Relaxed structures from a DFT study of the reaction O-H* + O-Sn(NMe2)3* → (O)2Sn(NMe2)2* + HNMe2 (later ligand exchange; following O-H* + Sn(NMe2)4 → O-Sn(NMe2)3* + HNMe2; the grafted Sn is bonded to two O of the surface) on amorphous InGaZnO4 with 6.9 OH per nm²

They can include metastable forms and reference structures, such as a clean host or a free molecule. Learned potentials proposed many of the starting structures, and made any amorphous part.

A slab (C6Ga12H31In12N3O55SnZn12), relaxed in r2SCAN+rVV10 with the first 49 atoms held:
132
Lattice="10.829 0 0 0.3179 10.7511 0 0 0 27.5" pbc="T T F"
H 6.159 1.301 6.038
H 9.985 6.903 6
O 6.706 1.677 6.732
H 1.831 8.44 6.737
O 10.09 6.826 6.95
O 8.868 9.608 7.05
H 6.772 5.285 7.134
O 2.513 8.651 7.381
H 3.297 10.146 7.561
Zn 3.717 7.121 7.902
Zn 6.086 3.032 8.03
O 6.423 4.947 7.963
O 2.601 5.678 8.016
In 7.698 0.346 8.124
Zn 0.766 6.134 8.088
Ga 9.493 8.29 8.071
O 3.888 10.652 8.162
O 5.386 7.717 8.442
O 4.489 2.702 9.114
O 0.259 7.92 9.051
O 1.716 3.176 9.243
Zn 1.709 9.127 9.236
Ga 4.83 9.322 9.173
O 7.258 2.042 9.269
In 2.622 1.39 9.402
H 9.552 5.044 9.396
O 10.501 5.272 9.447
O 6.345 10.305 9.376
O 8.415 7.617 9.45
In 3.377 4.463 9.578
In 6.727 6.307 9.645
O 9.246 10.389 9.787
O 0.994 0.127 9.881
O 3.435 8.629 10.243
In 5.629 1.426 10.6
O 8.09 4.944 10.619
O 4.987 5.459 10.582
Ga 10.218 0.599 10.681
O 9.913 2.411 10.734
Zn 8.079 2.971 10.749
In 10.23 7.105 10.838
In 7.68 9.351 10.783
In 0.573 3.853 10.89
O 3.678 0.929 11.12
O 2.184 5.177 11.183
Zn 4.381 7.154 11.381
O 6.287 7.765 11.385
O 6.467 2.804 11.964
Zn 2.419 8.977 11.968
O 0.554 8.515 11.882
O 6.564 0.063 11.974
O 1.537 2.334 12.105
O 10.393 5.542 12.202
Zn 5.67 4.562 12.284
Ga 8.676 4.985 12.429
O 9.97 0.334 12.531
O 8.753 8.32 12.484
Ga 2.889 1.197 12.882
O 3.316 7.329 12.905
Ga 7.091 7.552 13.058
Ga 10.283 9.33 13.115
O 8.915 3.312 13.186
O 7.185 5.726 13.218
In 2.329 5.433 13.261
O 3.031 10.118 13.328
In 10.76 2.173 13.444
In 6.513 1.233 13.609
O 4.298 4.644 13.685
O 4.437 1.688 13.895
O 5.991 8.396 14.239
Zn 4.075 8.632 14.177
O 0.959 4.067 14.432
O 1.616 1.35 14.496
O 1.216 6.638 14.659
Ga 4.757 3.273 14.804
O 10.735 9.554 14.891
O 6.616 2.877 15.017
Ga 8.398 3.363 14.981
O 7.749 10.709 15.02
H 1.721 7.298 15.176
Zn 1.835 10.308 15.243
H 5.853 5.925 15.325
O 9.71 2.106 15.429
O 9.063 4.989 15.536
Ga 0.175 5.36 15.608
Ga 6.916 9.194 15.64
Zn 9.211 0.296 15.724
O 2.87 8.701 15.734
O 8.214 7.897 15.897
In 1.448 2.62 16.127
O 6.163 5.637 16.193
O 3.593 3.243 16.28
Ga 7.9 6.164 16.42
Zn 10.103 8.383 16.368
H 3.383 8.792 16.548
H 3.709 4.022 16.837
O 1.384 0.708 17.026
O 10.591 6.668 16.971
O 5.711 9.432 16.976
O 0.684 4.273 17.124
H 5.579 10.364 17.171
O 9.869 10.073 17.403
H 0.657 0.486 17.621
H 9.971 2.351 18.038
H 9.163 10.098 18.056
H 7.54 3.841 18.179
N 8.267 5.822 18.331
Sn 10.459 5.313 18.543
H 6.337 5.033 18.69
C 7.383 4.732 18.79
H 8.659 7.843 18.807
H 1.763 7.938 18.912
H 6.965 7.368 19.006
C 9.827 2.357 19.121
C 8.001 7.036 19.133
H 10.889 8.337 19.163
H 8.773 2.082 19.314
H 10.446 1.552 19.548
C 0.916 7.827 19.608
N 10.17 3.638 19.684
H 7.59 4.476 19.831
N 0.606 6.445 19.925
H 2.666 5.881 19.998
H 8.186 6.847 20.196
H 1.175 8.361 20.531
C 1.733 5.798 20.58
H 1.53 4.738 20.742
C 9.86 3.729 21.091
H 8.808 3.477 21.312
H 10.053 4.735 21.468
H 1.917 6.263 21.557
H 10.477 3.028 21.676

A slab (C6Ga12H31In12N3O55SnZn12), relaxed in r2SCAN+rVV10 with the first 49 atoms held:
132
Lattice="10.829 0 0 0.3179 10.7511 0 0 0 27.5" pbc="T T F"
H 6.159 1.301 6.038
H 9.985 6.903 6
O 6.706 1.677 6.732
H 1.831 8.44 6.737
O 10.09 6.826 6.95
O 8.868 9.608 7.05
H 6.772 5.285 7.134
O 2.513 8.651 7.381
H 3.297 10.146 7.561
Zn 3.717 7.121 7.902
Zn 6.086 3.032 8.03
O 6.423 4.947 7.963
O 2.601 5.678 8.016
In 7.698 0.346 8.124
Zn 0.766 6.134 8.088
Ga 9.493 8.29 8.071
O 3.888 10.652 8.162
O 5.386 7.717 8.442
O 4.489 2.702 9.114
O 0.259 7.92 9.051
O 1.716 3.176 9.243
Zn 1.709 9.127 9.236
Ga 4.83 9.322 9.173
O 7.258 2.042 9.269
In 2.622 1.39 9.402
H 9.552 5.044 9.396
O 10.501 5.272 9.447
O 6.345 10.305 9.376
O 8.415 7.617 9.45
In 3.377 4.463 9.578
In 6.727 6.307 9.645
O 9.246 10.389 9.787
O 0.994 0.127 9.881
O 3.435 8.629 10.243
In 5.629 1.426 10.6
O 8.09 4.944 10.619
O 4.987 5.459 10.582
Ga 10.218 0.599 10.681
O 9.913 2.411 10.734
Zn 8.079 2.971 10.749
In 10.23 7.105 10.838
In 7.68 9.351 10.783
In 0.573 3.853 10.89
O 3.678 0.929 11.12
O 2.184 5.177 11.183
Zn 4.381 7.154 11.381
O 6.287 7.765 11.385
O 6.467 2.804 11.964
Zn 2.419 8.977 11.968
O 0.553 8.515 11.882
O 6.564 0.062 11.974
O 1.538 2.334 12.105
O 10.393 5.542 12.202
Zn 5.67 4.562 12.284
Ga 8.676 4.985 12.429
O 9.971 0.334 12.531
O 8.752 8.32 12.485
Ga 2.889 1.197 12.882
O 3.317 7.329 12.905
Ga 7.09 7.551 13.056
Ga 10.284 9.33 13.116
O 8.915 3.311 13.186
O 7.184 5.725 13.217
In 2.329 5.433 13.261
O 3.032 10.118 13.328
In 10.761 2.174 13.444
In 6.512 1.232 13.609
O 4.297 4.643 13.684
O 4.437 1.688 13.895
O 5.993 8.391 14.241
Zn 4.076 8.633 14.178
O 0.959 4.067 14.431
O 1.616 1.35 14.496
O 1.216 6.638 14.659
Ga 4.758 3.274 14.804
O 10.735 9.555 14.892
O 6.617 2.877 15.017
Ga 8.398 3.365 14.98
O 7.748 10.708 15.021
H 1.72 7.298 15.176
Zn 1.835 10.309 15.244
H 5.854 5.93 15.328
O 9.71 2.108 15.431
O 9.062 4.994 15.529
Ga 0.173 5.361 15.606
Ga 6.913 9.194 15.643
Zn 9.21 0.297 15.725
O 2.871 8.701 15.734
O 8.21 7.902 15.919
In 1.448 2.62 16.127
O 6.165 5.636 16.194
O 3.592 3.245 16.279
Ga 7.901 6.164 16.425
Zn 10.104 8.387 16.375
H 3.387 8.796 16.545
H 3.707 4.027 16.834
O 1.387 0.708 17.026
O 10.588 6.669 16.97
O 5.694 9.44 16.964
O 0.685 4.276 17.123
H 5.563 10.373 17.158
O 9.876 10.08 17.405
H 0.659 0.485 17.62
H 9.973 2.353 18.054
H 9.175 10.104 18.062
H 7.565 3.816 18.155
N 8.269 5.804 18.331
Sn 10.463 5.314 18.545
H 6.348 4.988 18.676
C 7.397 4.698 18.776
H 8.634 7.824 18.83
H 1.726 7.969 18.896
H 6.948 7.322 19.028
C 9.849 2.359 19.14
C 7.989 7.003 19.149
H 10.851 8.342 19.173
H 8.802 2.074 19.353
H 10.484 1.56 19.556
C 0.891 7.844 19.604
N 10.189 3.644 19.695
H 7.605 4.433 19.814
N 0.606 6.457 19.922
H 2.675 5.924 19.971
H 8.179 6.804 20.208
H 1.156 8.38 20.525
C 1.749 5.825 20.563
H 1.564 4.763 20.724
C 9.892 3.738 21.104
H 8.841 3.49 21.335
H 10.091 4.745 21.477
H 1.938 6.291 21.539
H 10.512 3.038 21.685

A slab (C6Ga12H31In12N3O55SnZn12), relaxed in r2SCAN+rVV10 with the first 49 atoms held:
132
Lattice="10.829 0 0 0.3179 10.7511 0 0 0 27.5" pbc="T T F"
H 6.159 1.301 6.038
H 9.985 6.903 6
O 6.706 1.677 6.732
H 1.831 8.44 6.737
O 10.09 6.826 6.95
O 8.868 9.608 7.05
H 6.772 5.285 7.134
O 2.513 8.651 7.381
H 3.297 10.146 7.561
Zn 3.717 7.121 7.902
Zn 6.086 3.032 8.03
O 6.423 4.947 7.963
O 2.601 5.678 8.016
In 7.698 0.346 8.124
Zn 0.766 6.134 8.088
Ga 9.493 8.29 8.071
O 3.888 10.652 8.162
O 5.386 7.717 8.442
O 4.489 2.702 9.114
O 0.259 7.92 9.051
O 1.716 3.176 9.243
Zn 1.709 9.127 9.236
Ga 4.83 9.322 9.173
O 7.258 2.042 9.269
In 2.622 1.39 9.402
H 9.552 5.044 9.396
O 10.501 5.272 9.447
O 6.345 10.305 9.376
O 8.415 7.617 9.45
In 3.377 4.463 9.578
In 6.727 6.307 9.645
O 9.246 10.389 9.787
O 0.994 0.127 9.881
O 3.435 8.629 10.243
In 5.629 1.426 10.6
O 8.09 4.944 10.619
O 4.987 5.459 10.582
Ga 10.218 0.599 10.681
O 9.913 2.411 10.734
Zn 8.079 2.971 10.749
In 10.23 7.105 10.838
In 7.68 9.351 10.783
In 0.573 3.853 10.89
O 3.678 0.929 11.12
O 2.184 5.177 11.183
Zn 4.381 7.154 11.381
O 6.287 7.765 11.385
O 6.467 2.804 11.964
Zn 2.419 8.977 11.968
O 0.56 8.51 11.878
O 6.583 0.073 11.977
O 1.532 2.331 12.101
O 10.391 5.544 12.204
Zn 5.67 4.559 12.286
Ga 8.672 4.988 12.429
O 9.968 0.334 12.527
O 8.76 8.322 12.465
Ga 2.88 1.197 12.876
O 3.317 7.331 12.908
Ga 7.104 7.557 13.06
Ga 10.287 9.329 13.103
O 8.913 3.322 13.196
O 7.185 5.73 13.23
In 2.328 5.434 13.259
O 3.016 10.122 13.328
In 10.754 2.172 13.443
In 6.5 1.222 13.625
O 4.295 4.643 13.689
O 4.429 1.679 13.886
O 5.992 8.458 14.187
Zn 4.076 8.643 14.17
O 0.946 4.065 14.422
O 1.619 1.363 14.498
O 1.233 6.634 14.675
Ga 4.729 3.257 14.799
O 10.744 9.567 14.873
O 6.598 2.898 15.013
Ga 8.391 3.348 14.989
O 7.695 10.728 15.099
H 1.744 7.288 15.191
Zn 1.828 10.315 15.224
H 5.885 5.91 15.3
O 9.701 2.082 15.412
O 9.061 4.943 15.611
Ga 0.192 5.342 15.615
Ga 6.945 9.148 15.628
Zn 9.194 0.283 15.74
O 8.296 7.858 15.69
O 2.89 8.727 15.746
In 1.429 2.607 16.141
O 6.146 5.805 16.225
O 3.572 3.239 16.274
Zn 10.132 8.362 16.316
Ga 7.927 6.202 16.405
H 3.384 8.887 16.559
H 3.673 4.021 16.829
O 1.346 0.687 17.022
O 10.586 6.649 16.962
O 0.741 4.287 17.137
H 5.6 8.125 17.138
O 5.842 9.06 17.068
O 9.854 10.02 17.387
H 0.624 0.445 17.615
H 9.139 10.019 18.031
H 9.946 1.99 18.195
H 8.45 2.923 18.226
H 6.958 4.303 18.308
N 8.238 5.997 18.348
Sn 10.385 5.296 18.516
H 1.663 7.471 18.494
H 7.342 7.872 18.843
H 9.119 7.883 18.77
C 9.256 2.541 18.855
C 7.174 5.159 18.944
H 6.251 5.74 19.029
C 8.247 7.296 19.064
H 8.817 1.811 19.549
C 1.29 7.563 19.515
H 0.927 2.513 19.637
N 9.908 3.603 19.602
H 0.686 8.486 19.567
H 7.477 4.805 19.932
N 0.552 6.378 19.9
H 8.301 7.128 20.143
H 2.151 7.702 20.182
C 0.231 3.049 20.304
H 0.792 3.832 20.815
H 10.716 2.33 21.059
C 10.91 6.431 21.267
H 10.275 5.572 21.493
H 10.328 7.344 21.476
H 0.925 6.422 21.971

A slab (C6Ga12H31In12N3O55SnZn12), relaxed in r2SCAN+rVV10 with the first 49 atoms held:
132
Lattice="10.829 0 0 0.3179 10.7511 0 0 0 27.5" pbc="T T F"
H 6.159 1.301 6.038
H 9.985 6.903 6
O 6.706 1.677 6.732
H 1.832 8.44 6.737
O 10.09 6.826 6.95
O 8.868 9.608 7.05
H 6.772 5.285 7.134
O 2.513 8.651 7.381
H 3.297 10.146 7.561
Zn 3.717 7.121 7.902
Zn 6.086 3.032 8.03
O 6.423 4.947 7.963
O 2.601 5.678 8.016
In 7.698 0.346 8.124
Zn 0.766 6.134 8.088
Ga 9.493 8.29 8.071
O 3.888 10.652 8.162
O 5.386 7.717 8.442
O 4.489 2.702 9.114
O 0.259 7.92 9.051
O 1.716 3.176 9.243
Zn 1.709 9.127 9.236
Ga 4.83 9.322 9.173
O 7.258 2.042 9.269
In 2.622 1.39 9.402
H 9.552 5.044 9.396
O 10.501 5.272 9.447
O 8.415 7.617 9.45
O 6.345 10.305 9.376
In 3.377 4.463 9.578
In 6.727 6.307 9.645
O 9.246 10.39 9.787
O 0.994 0.127 9.881
O 3.435 8.628 10.243
In 5.629 1.426 10.6
O 8.09 4.944 10.619
O 4.987 5.459 10.582
Ga 10.218 0.599 10.681
O 9.913 2.411 10.734
Zn 8.079 2.971 10.749
In 10.23 7.105 10.838
In 7.68 9.351 10.783
In 0.573 3.853 10.89
O 3.678 0.929 11.12
O 2.184 5.177 11.183
Zn 4.381 7.154 11.381
O 6.286 7.765 11.385
O 6.467 2.804 11.964
Zn 2.419 8.978 11.968
O 0.554 8.514 11.882
O 6.564 0.062 11.974
O 1.538 2.335 12.106
O 10.393 5.542 12.202
Zn 5.67 4.562 12.284
Ga 8.676 4.986 12.429
O 9.971 0.334 12.531
O 8.752 8.321 12.484
Ga 2.889 1.197 12.882
O 3.316 7.329 12.905
Ga 7.091 7.552 13.057
Ga 10.284 9.331 13.115
O 8.915 3.312 13.186
O 7.185 5.726 13.218
In 2.328 5.433 13.26
O 3.031 10.118 13.329
In 10.76 2.174 13.444
In 6.512 1.232 13.609
O 4.298 4.645 13.685
O 4.436 1.687 13.896
O 5.991 8.395 14.239
Zn 4.075 8.633 14.176
O 0.959 4.067 14.433
O 1.615 1.35 14.497
O 1.215 6.637 14.661
Ga 4.757 3.274 14.803
O 10.736 9.554 14.891
O 6.616 2.877 15.017
Ga 8.398 3.363 14.98
O 7.748 10.709 15.022
H 1.721 7.298 15.177
Zn 1.835 10.309 15.243
H 5.849 5.93 15.324
O 9.71 2.106 15.429
O 9.063 4.989 15.535
Ga 0.174 5.36 15.609
Ga 6.916 9.193 15.64
Zn 9.211 0.296 15.725
O 2.872 8.702 15.735
O 8.213 7.896 15.896
In 1.447 2.62 16.128
O 6.16 5.638 16.19
O 3.592 3.244 16.279
Ga 7.897 6.164 16.417
Zn 10.102 8.382 16.367
H 3.387 8.795 16.547
H 3.706 4.026 16.833
O 1.384 0.708 17.028
O 10.592 6.669 16.973
O 5.712 9.428 16.977
O 0.682 4.273 17.126
H 5.58 10.36 17.175
O 9.869 10.072 17.403
H 0.657 0.485 17.622
H 9.981 2.35 18.043
H 9.165 10.096 18.056
H 7.545 3.836 18.172
N 8.263 5.82 18.328
Sn 10.456 5.315 18.544
H 6.335 5.023 18.675
C 7.381 4.726 18.782
H 8.645 7.842 18.81
H 6.952 7.359 19
H 1.763 7.954 18.959
C 9.834 2.358 19.125
C 7.989 7.031 19.132
H 10.877 8.336 19.141
H 8.781 2.075 19.316
H 10.457 1.557 19.555
C 0.89 7.838 19.622
N 10.165 3.642 19.688
H 7.583 4.471 19.824
N 0.585 6.453 19.932
H 2.646 5.919 20.083
H 8.17 6.84 20.194
C 1.692 5.818 20.627
H 1.109 8.38 20.551
H 1.5 4.755 20.776
C 9.844 3.733 21.092
H 8.793 3.47 21.305
H 10.022 4.743 21.467
H 1.833 6.281 21.614
H 10.465 3.042 21.683

A slab (C6Ga12H31In12N3O55SnZn12), relaxed in r2SCAN+rVV10 with the first 49 atoms held:
132
Lattice="10.829 0 0 0.3179 10.7511 0 0 0 30" pbc="T T F"
H 6.159 1.301 6.038
H 9.985 6.903 6
O 6.706 1.677 6.732
H 1.832 8.44 6.737
O 10.09 6.826 6.95
O 8.868 9.608 7.05
H 6.772 5.285 7.134
O 2.513 8.651 7.381
H 3.297 10.146 7.561
Zn 3.717 7.121 7.902
Zn 6.086 3.032 8.03
O 6.423 4.947 7.963
O 2.601 5.678 8.016
In 7.698 0.346 8.124
Zn 0.766 6.134 8.088
Ga 9.493 8.29 8.071
O 3.888 10.652 8.162
O 5.386 7.717 8.442
O 4.489 2.702 9.114
O 0.259 7.92 9.051
O 1.716 3.176 9.243
Zn 1.709 9.127 9.236
Ga 4.83 9.322 9.173
O 7.258 2.042 9.269
In 2.622 1.39 9.402
H 9.552 5.044 9.396
O 10.501 5.272 9.447
O 8.415 7.617 9.45
O 6.345 10.305 9.376
In 3.377 4.463 9.578
In 6.727 6.307 9.645
O 9.246 10.39 9.787
O 0.994 0.127 9.881
O 3.435 8.628 10.243
In 5.629 1.426 10.6
O 8.09 4.944 10.619
O 4.987 5.459 10.582
Ga 10.218 0.599 10.681
O 9.913 2.411 10.734
Zn 8.079 2.971 10.749
In 10.23 7.105 10.838
In 7.68 9.351 10.783
In 0.573 3.853 10.89
O 3.678 0.929 11.12
O 2.184 5.177 11.183
Zn 4.381 7.154 11.381
O 6.286 7.765 11.385
O 6.467 2.804 11.964
Zn 2.419 8.978 11.968
O 0.554 8.514 11.882
O 6.564 0.063 11.974
O 1.538 2.335 12.106
O 10.393 5.542 12.202
Zn 5.671 4.562 12.284
Ga 8.676 4.986 12.429
O 9.971 0.334 12.531
O 8.753 8.321 12.484
Ga 2.889 1.197 12.882
O 3.316 7.329 12.905
Ga 7.091 7.552 13.058
Ga 10.284 9.33 13.115
O 8.915 3.312 13.186
O 7.185 5.726 13.219
In 2.328 5.433 13.261
O 3.031 10.118 13.329
In 10.76 2.173 13.444
In 6.512 1.232 13.609
O 4.298 4.644 13.685
O 4.437 1.688 13.896
O 5.991 8.396 14.239
Zn 4.075 8.633 14.176
O 0.96 4.067 14.433
O 1.616 1.35 14.497
O 1.215 6.638 14.66
Ga 4.758 3.274 14.804
O 10.736 9.554 14.891
O 6.616 2.876 15.017
Ga 8.399 3.362 14.98
O 7.749 10.709 15.02
H 1.72 7.298 15.176
Zn 1.835 10.309 15.243
H 5.849 5.928 15.32
O 9.711 2.106 15.429
O 9.063 4.988 15.537
Ga 0.174 5.359 15.61
Ga 6.918 9.193 15.638
Zn 9.212 0.295 15.725
O 2.872 8.702 15.734
O 8.214 7.894 15.89
In 1.448 2.62 16.128
O 6.159 5.638 16.188
O 3.593 3.244 16.28
Ga 7.896 6.163 16.415
Zn 10.102 8.38 16.366
H 3.385 8.793 16.548
H 3.707 4.025 16.835
O 1.385 0.707 17.027
O 10.591 6.668 16.974
O 5.72 9.427 16.981
O 0.682 4.272 17.127
H 5.586 10.359 17.177
O 9.867 10.07 17.402
H 0.66 0.485 17.625
H 9.978 2.348 18.035
H 9.161 10.094 18.055
H 7.537 3.84 18.177
N 8.259 5.823 18.327
Sn 10.451 5.313 18.543
H 6.329 5.032 18.674
C 7.374 4.733 18.783
H 8.647 7.845 18.803
H 6.953 7.368 18.994
H 1.758 7.949 18.968
C 9.826 2.354 19.117
C 7.988 7.037 19.127
H 10.872 8.331 19.145
H 8.772 2.073 19.303
H 10.445 1.552 19.55
C 0.883 7.832 19.628
N 10.156 3.637 19.683
H 7.574 4.482 19.827
N 0.576 6.448 19.936
H 2.636 5.911 20.092
H 8.169 6.849 20.19
C 1.681 5.811 20.634
H 1.099 8.373 20.559
H 1.488 4.748 20.78
C 9.831 3.726 21.086
H 8.78 3.462 21.296
H 10.008 4.735 21.464
H 1.819 6.272 21.621
H 10.45 3.035 21.679

A slab (C4Ga12H24In12N2O55SnZn12), relaxed in r2SCAN+rVV10 with the first 49 atoms held:
122
Lattice="10.829 0 0 0.3179 10.7511 0 0 0 30" pbc="T T F"
H 6.159 1.301 6.038
H 9.985 6.903 6
O 6.706 1.677 6.732
H 1.832 8.44 6.737
O 10.09 6.826 6.95
O 8.868 9.608 7.05
H 6.772 5.285 7.134
O 2.513 8.651 7.381
H 3.297 10.146 7.561
Zn 3.717 7.121 7.902
Zn 6.086 3.032 8.03
O 6.423 4.947 7.963
O 2.601 5.678 8.016
In 7.698 0.346 8.124
Zn 0.766 6.134 8.088
Ga 9.493 8.29 8.071
O 3.888 10.652 8.162
O 5.386 7.717 8.442
O 4.489 2.702 9.114
O 0.259 7.92 9.051
O 1.716 3.176 9.243
Zn 1.709 9.127 9.236
Ga 4.83 9.322 9.173
O 7.258 2.042 9.269
In 2.622 1.39 9.402
H 9.552 5.044 9.396
O 10.501 5.272 9.447
O 8.415 7.617 9.45
O 6.345 10.305 9.376
In 3.377 4.463 9.578
In 6.727 6.307 9.645
O 9.246 10.39 9.787
O 0.994 0.127 9.881
O 3.435 8.628 10.243
In 5.629 1.426 10.6
O 8.09 4.944 10.619
O 4.987 5.459 10.582
Ga 10.218 0.599 10.681
O 9.913 2.411 10.734
Zn 8.079 2.971 10.749
In 10.23 7.105 10.838
In 7.68 9.351 10.783
In 0.573 3.853 10.89
O 3.678 0.929 11.12
O 2.184 5.177 11.183
Zn 4.381 7.154 11.381
O 6.286 7.765 11.385
O 6.467 2.804 11.964
Zn 2.419 8.978 11.968
O 0.551 8.514 11.892
O 6.582 0.073 11.98
O 1.532 2.324 12.092
O 10.392 5.54 12.202
Zn 5.675 4.567 12.289
Ga 8.675 4.984 12.439
O 9.955 0.342 12.526
O 8.747 8.315 12.498
Ga 2.883 1.19 12.871
O 3.327 7.337 12.907
Ga 7.078 7.533 13.062
Ga 10.271 9.341 13.108
O 8.892 3.294 13.183
O 7.163 5.711 13.194
In 2.344 5.434 13.253
O 3.032 10.115 13.331
In 10.748 2.183 13.43
In 6.548 1.262 13.61
O 4.273 4.603 13.663
O 4.45 1.641 13.886
Zn 4.097 8.639 14.179
O 6.018 8.399 14.256
O 0.969 4.065 14.412
O 1.603 1.356 14.479
O 1.326 6.617 14.726
Ga 4.705 3.229 14.773
O 10.736 9.611 14.874
O 6.596 2.96 15.026
Ga 8.397 3.429 14.989
O 7.744 10.737 15.057
H 1.829 7.296 15.224
Zn 1.861 10.315 15.22
O 9.087 5.103 15.341
O 9.712 2.166 15.45
Ga 0.215 5.36 15.585
O 2.877 8.701 15.739
Ga 6.883 9.223 15.675
Zn 9.195 0.357 15.752
In 1.384 2.599 16.124
O 8.176 7.986 16.127
O 3.551 3.196 16.259
Zn 10.211 8.504 16.39
H 3.434 8.857 16.515
Ga 8.582 6.312 16.698
O 5.522 9.514 16.841
H 3.664 3.924 16.879
O 10.457 6.697 16.895
O 1.379 0.697 17.021
O 0.674 4.287 17.115
H 5.468 10.429 17.131
O 9.991 10.162 17.418
H 0.622 0.439 17.566
H 9.345 10.134 18.13
O 8.441 5.343 18.202
H 1.836 6.952 18.264
H 9.3 1.733 18.577
Sn 10.354 4.965 18.674
H 8.125 2.973 19.078
H 0.892 8.13 19.191
C 1.478 7.198 19.264
C 8.998 2.406 19.401
H 0.836 1.924 19.485
N 10.058 3.308 19.808
N 0.736 6.092 19.833
H 2.349 7.409 19.896
H 8.703 1.773 20.248
C 0.417 2.601 20.249
H 1.196 3.31 20.538
H 0.18 1.986 21.128
C 0.27 6.366 21.183
H 10.457 7.259 21.248
H 10.541 5.513 21.572
H 1.132 6.535 21.841

A slab (C4Ga12H24In12N2O55SnZn12), relaxed in r2SCAN+rVV10 with the first 49 atoms held:
122
Lattice="10.829 0 0 0.3179 10.7511 0 0 0 30" pbc="T T F"
H 6.159 1.301 6.038
H 9.985 6.903 6
O 6.706 1.677 6.732
H 1.832 8.44 6.737
O 10.09 6.826 6.95
O 8.868 9.608 7.05
H 6.772 5.285 7.134
O 2.513 8.651 7.381
H 3.297 10.146 7.561
Zn 3.717 7.121 7.902
Zn 6.086 3.032 8.03
O 6.423 4.947 7.963
O 2.601 5.678 8.016
In 7.698 0.346 8.124
Zn 0.766 6.134 8.088
Ga 9.493 8.29 8.071
O 3.888 10.652 8.162
O 5.386 7.717 8.442
O 4.489 2.702 9.114
O 0.259 7.92 9.051
O 1.716 3.176 9.243
Zn 1.709 9.127 9.236
Ga 4.83 9.322 9.173
O 7.258 2.042 9.269
In 2.622 1.39 9.402
H 9.552 5.044 9.396
O 10.501 5.272 9.447
O 8.415 7.617 9.45
O 6.345 10.305 9.376
In 3.377 4.463 9.578
In 6.727 6.307 9.645
O 9.246 10.39 9.787
O 0.994 0.127 9.881
O 3.435 8.628 10.243
In 5.629 1.426 10.6
O 8.09 4.944 10.619
O 4.987 5.459 10.582
Ga 10.218 0.599 10.681
O 9.913 2.411 10.734
Zn 8.079 2.971 10.749
In 10.23 7.105 10.838
In 7.68 9.351 10.783
In 0.573 3.853 10.89
O 3.678 0.929 11.12
O 2.184 5.177 11.183
Zn 4.381 7.154 11.381
O 6.286 7.765 11.385
O 6.467 2.804 11.964
Zn 2.419 8.978 11.968
O 0.55 8.514 11.893
O 6.582 0.073 11.98
O 1.532 2.321 12.09
O 10.392 5.54 12.201
Zn 5.677 4.569 12.289
Ga 8.675 4.984 12.439
O 9.955 0.34 12.527
O 8.746 8.315 12.498
Ga 2.882 1.19 12.871
O 3.327 7.338 12.907
Ga 7.078 7.534 13.062
Ga 10.271 9.34 13.112
O 8.892 3.293 13.182
O 7.162 5.711 13.194
In 2.344 5.436 13.252
O 3.03 10.116 13.331
In 10.748 2.181 13.429
In 6.548 1.263 13.61
O 4.274 4.605 13.662
O 4.449 1.643 13.886
Zn 4.095 8.641 14.18
O 6.017 8.401 14.254
O 0.968 4.063 14.402
O 1.603 1.358 14.481
O 1.314 6.622 14.717
Ga 4.704 3.23 14.772
O 10.732 9.609 14.88
O 6.596 2.963 15.025
Ga 8.397 3.429 14.987
O 7.742 10.743 15.061
H 1.819 7.298 15.217
Zn 1.86 10.317 15.224
O 9.087 5.105 15.335
O 9.713 2.168 15.45
Ga 0.215 5.355 15.574
O 2.87 8.7 15.737
Ga 6.882 9.226 15.672
Zn 9.194 0.36 15.756
In 1.381 2.604 16.127
O 8.181 7.987 16.11
O 3.55 3.206 16.257
Zn 10.202 8.508 16.403
H 3.426 8.85 16.517
Ga 8.57 6.313 16.686
O 5.52 9.502 16.839
H 3.645 3.959 16.851
O 10.457 6.693 16.899
O 1.382 0.702 17.024
O 0.69 4.305 17.108
H 5.473 10.408 17.155
O 9.995 10.169 17.423
H 0.623 0.444 17.568
O 8.452 5.361 18.201
H 1.563 7.296 18.17
H 9.368 10.144 18.152
H 9.394 1.841 18.606
Sn 10.381 5.073 18.659
H 8.195 3.03 19.17
C 1.654 7.187 19.251
H 0.937 2.089 19.416
C 9.099 2.491 19.452
H 2.636 6.737 19.468
H 1.654 8.193 19.692
N 10.139 3.426 19.837
N 0.559 6.404 19.784
C 0.537 2.746 20.209
H 8.861 1.833 20.299
H 1.315 3.469 20.469
H 0.365 2.115 21.09
C 0.672 6.178 21.212
H 1.635 5.723 21.493
H 10.704 5.522 21.564
H 0.594 7.131 21.751
